Relaxed surfaces of Cu2InAlSe3S (P1)

Miller indices refer to the conventional cell with roughly a = 5.7 Å, b = 5.7 Å, c = 6.9 Å, alpha = 114.0°, beta = 114.0°, gamma = 90.2°. A slab's termination, or an adsorbate's site, needn't be the most stable one. Unless it was free, the lattice is the bulk crystal's, which may come from another functional.

A (100) slab (3 Al, 6 Cu, 3 In, 3 S and 9 Se atoms), relaxed in r2SCAN with the first 10 atoms held:
24
Lattice="5.6253 0 0 -2.7819 6.2647 0 0 0 28.7395" pbc="T T F"
Se 1.257 5.517 11.507
Cu 2.845 3.769 12.201
Se 1.421 1.892 12.848
Cu -0.137 6.133 13.395
S -1.376 4.308 13.928
Al -0.104 2.531 14.594
Se 4.045 0.725 15.192
In 2.78 4.995 15.846
Se 1.242 3.014 16.538
Cu 2.83 1.266 17.233
Se 1.078 4.392 7.476
Cu 2.773 5.731 8.12
Cu 2.286 2.801 8.694
S 1.53 0.649 8.946
Al 0.011 5.045 9.474
Se 4.081 3.283 10.156
In -0.074 1.247 10.822
Se -1.379 5.627 17.886
Cu -0.019 3.687 18.538
S 4.323 1.812 18.872
Al 2.724 6.242 19.675
In 2.364 2.311 20.266
Se 1.207 4.551 20.424
Se 1.16 0.544 21.561

A (01-1) slab (3 Al, 6 Cu, 3 In, 3 S and 9 Se atoms), relaxed in r2SCAN with the first 10 atoms held:
24
Lattice="5.6196 0 0 2.7978 6.2852 0 0 0 28.761" pbc="T T F"
Se 4.199 5.617 11.551
Cu 2.78 3.734 12.19
S 4.082 1.981 12.882
Cu 2.789 0.178 13.354
Se 6.811 4.431 13.9
Al 5.466 2.561 14.605
Se 1.369 0.793 15.224
In 2.66 5.079 15.931
Se 4.184 3.079 16.571
Cu 2.765 1.195 17.21
S 4.416 4.449 7.627
Cu 2.783 5.734 8.115
Cu 3.064 3.122 8.734
Se 3.902 0.768 8.859
Al 5.406 5.093 9.51
Se 6.949 3.351 10.258
In 5.468 1.3 10.897
S 6.869 5.713 17.899
Cu 5.5 3.969 18.446
Se 1.104 1.874 18.854
Al 8.245 6.225 19.676
In 3.068 2.338 20.403
Se 4.217 4.592 20.385
Se 4.254 0.51 21.617

A (010) slab (3 Al, 6 Cu, 3 In, 3 S and 9 Se atoms), relaxed in r2SCAN with the first 10 atoms held:
24
Lattice="5.6196 0 0 2.7828 6.2643 0 0 0 28.9863" pbc="T T F"
Cu 5.602 2.506 11.743
Se 4.013 4.293 12.207
In 2.699 0.045 12.902
S 1.285 2.012 13.56
Al 2.668 3.74 14.126
Se 7.005 5.625 14.888
Cu 5.61 1.312 15.289
Se 4.19 3.178 15.914
Cu 5.587 5.011 16.779
Se 1.215 0.534 17.244
Se 3.899 1.822 7.106
In 5.069 3.612 8.391
S 4.045 5.814 8.428
Al 2.701 1.177 9.022
Se 1.455 3.108 9.891
Cu 2.841 5.092 10.196
Se 4.202 0.665 10.873
In 2.717 2.514 17.955
S 6.947 4.538 18.534
Al 8.352 6.226 19.245
Se 4.363 1.969 19.919
Cu 5.288 4.369 19.946
Cu 2.681 0.644 20.689
Se 3.768 5.538 21.257

A (10-1) slab (3 Al, 6 Cu, 3 In, 3 S and 9 Se atoms), relaxed in r2SCAN with the first 10 atoms held:
24
Lattice="5.6253 0 0 -2.797 6.2822 0 0 0 28.7548" pbc="T T F"
Se 4.039 3.026 11.55
Cu 2.645 4.907 12.187
Se 1.217 0.577 12.578
Cu 0.001 2.536 13.366
S 1.406 4.241 13.969
In -0.063 6.188 14.567
Se 4.203 1.93 15.256
Al 2.678 3.71 15.79
Se -1.601 5.557 16.567
Cu -0.199 1.156 17.205
Se -1.382 4.389 7.229
Cu 2.75 2.913 8.006
Cu -2.479 5.889 8.66
S 1.327 1.662 9.011
In -0.219 3.692 9.415
Se 1.364 5.642 10.222
Al 2.696 1.193 10.786
Se 1.228 3.107 17.61
Cu -0.125 4.981 18.439
S 4.064 0.48 18.891
In 2.741 2.534 19.67
Al 0.248 0.165 20.139
Se -1.368 4.454 20.445
Se 1.089 1.819 21.485

A (1-10) slab (3 Al, 6 Cu, 3 In, 3 S and 9 Se atoms), relaxed in r2SCAN with the first 8 atoms held:
24
Lattice="6.8546 0 0 -2.2902 6.4977 0 0 0 24.4507" pbc="T T F"
In 3.429 0.142 11.151
Se 5.868 1.013 11.184
Se 1.146 4.046 11.191
Cu -1.201 3.435 11.307
S 4.489 4.207 13.095
Al 2.348 3.412 13.174
Cu -2.289 6.495 13.165
Se 2.243 1.004 13.3
Se 1.43 4.296 6.869
Se 5.75 0.791 7.217
In -0.629 3.25 7.763
Cu 1.315 6.392 7.867
Cu 2.095 3.351 8.978
S 2.17 1.001 9.14
Al 0.049 0.119 9.18
Se 4.45 4.223 9.341
In -1.153 3.331 15.134
Se 1.256 4.31 15.119
Se 5.624 0.753 15.168
Cu 3.135 0.234 15.468
Cu 2.627 3.07 16.619
Al -1.774 6.483 16.576
Se 4.625 4.265 17.302
S 2.253 1.018 17.372

A (11-1) slab (3 Al, 6 Cu, 3 In, 3 S and 9 Se atoms), relaxed in r2SCAN with the first 8 atoms held:
24
Lattice="6.8767 0 0 -2.2705 6.4943 0 0 0 24.4043" pbc="T T F"
Se 3.44 2.576 11.14
Cu -1.151 3.392 11.152
S -1.255 5.658 11.199
In 1.12 6.47 11.153
Se 0.062 2.377 13.002
Al -2.258 6.465 13.086
Cu 2.346 3.185 13.259
Se 2.372 5.628 13.264
Se -1.231 5.955 6.855
S 3.278 2.44 7.307
Cu 3.01 0.258 7.763
In 5.383 3.654 7.754
Se 2.385 5.624 9.044
Al 2.243 3.217 9.131
Cu -2.035 6.275 9.099
Se 0.039 2.305 9.299
Se -1.045 5.786 15.034
S 3.332 2.287 15.141
In 5.66 3.185 15.137
Cu 1.342 6.411 15.364
Cu 6.515 0.223 16.519
Al 2.032 3.56 16.459
Se 0.086 2.455 17.254
Se 2.361 5.641 17.383
